Relaxed crystal structures

InAs (P4/nmm), relaxed in r2SCAN+rVV10:
{"group": "P4/nmm", "origin": 2, "cell": {"a": 4.592, "c": 4.595}, "sites": [["In", "2a", 0.75, 0.25, 0], ["As", "2c", 0.25, 0.25, 0.3365]]}

CdSe (P4/nmm), relaxed in r2SCAN+rVV10:
{"group": "P4/nmm", "origin": 2, "cell": {"a": 4.672, "c": 4.524}, "sites": [["Cd", "2a", 0.75, 0.25, 0], ["Se", "2c", 0.25, 0.25, 0.308]]}

GaSb (P4/nmm), relaxed in r2SCAN+rVV10:
{"group": "P4/nmm", "origin": 2, "cell": {"a": 4.339, "c": 5.475}, "sites": [["Ga", "2a", 0.75, 0.25, 0], ["Sb", "2c", 0.25, 0.25, 0.3147]]}

InSb (P4/nmm), relaxed in r2SCAN+rVV10:
{"group": "P4/nmm", "origin": 2, "cell": {"a": 4.805, "c": 5.006}, "sites": [["In", "2a", 0.75, 0.25, 0], ["Sb", "2c", 0.25, 0.25, 0.351]]}
